Relaxed structures: Zn7Al

In Zn7Al, every Zn atom was replaced by Cu, Ga or In. Each began in the structure of Zn7Al, and the atoms and the lattice relaxed within its symmetry.

Zn7Al (P-6m2), relaxed in PBEsol:
{"group": "P-6m2", "cell": {"a": 5.222, "c": 4.955}, "sites": [["Al", "1b", 0, 0, 0.5], ["Zn", "1e", "2/3", "1/3", 0], ["Zn", "3j", 0.1668, 0.3336, 0], ["Zn", "3k", 0.0002, 0.5001, 0.5]]}

Cu7Al (P-6m2), relaxed in PBEsol:
{"group": "P-6m2", "cell": {"a": 5.092, "c": 4.148}, "sites": [["Al", "1b", 0, 0, 0.5], ["Cu", "1e", "2/3", "1/3", 0], ["Cu", "3j", 0.168, 0.3361, 0], ["Cu", "3k", 0.0002, 0.5001, 0.5]]}

Ga7Al (P-6m2), unstable to distortion according to a learned potential, relaxed in r2SCAN:
{"group": "P-6m2", "cell": {"a": 5.739, "c": 4.934}, "sites": [["Al", "1b", 0, 0, 0.5], ["Ga", "1e", "2/3", "1/3", 0], ["Ga", "3j", 0.1654, 0.3308, 0], ["Ga", "3k", 0.5008, 0.0016, 0.5]]}

In7Al (P-6m2), relaxed in r2SCAN:
{"group": "P-6m2", "cell": {"a": 6.562, "c": 5.436}, "sites": [["Al", "1b", 0, 0, 0.5], ["In", "1e", "2/3", "1/3", 0], ["In", "3j", 0.1632, 0.3264, 0], ["In", "3k", 0.0001, 0.5001, 0.5]]}

Cu7Al (P-6m2), held on the lattice of Zn7Al, relaxed in PBEsol:
{"group": "P-6m2", "cell": {"a": 5.222, "c": 4.955}, "sites": [["Al", "1b", 0, 0, 0.5], ["Cu", "1e", "2/3", "1/3", 0], ["Cu", "3j", 0.1676, 0.3353, 0], ["Cu", "3k", 0.0007, 0.5004, 0.5]]}

Cu7Al (P-6m2), held on the lattice of Zn7Al, relaxed in r2SCAN:
{"group": "P-6m2", "cell": {"a": 5.179, "c": 5.15}, "sites": [["Al", "1b", 0, 0, 0.5], ["Cu", "1e", "2/3", "1/3", 0], ["Cu", "3j", 0.1674, 0.3348, 0], ["Cu", "3k", 0.0006, 0.5003, 0.5]]}
